Relaxed crystal structures

CaGa2Se2S2 (R-3m), relaxed in r2SCAN+rVV10:
{"group": "R-3m", "cell": {"a": 3.908, "c": 38.609}, "sites": [["Ca", "3a", 0, 0, 0], ["Ga", "6c", 0, 0, 0.2366], ["Se", "6c", 0, 0, 0.1243], ["S", "6c", 0, 0, 0.293]]}

CaGa2Te2S2 (R-3m), relaxed in r2SCAN+rVV10:
{"group": "R-3m", "cell": {"a": 4.13, "c": 39.795}, "sites": [["Ca", "3a", 0, 0, 0], ["Ga", "6c", 0, 0, 0.2418], ["Te", "6c", 0, 0, 0.122], ["S", "6c", 0, 0, 0.2967]]}
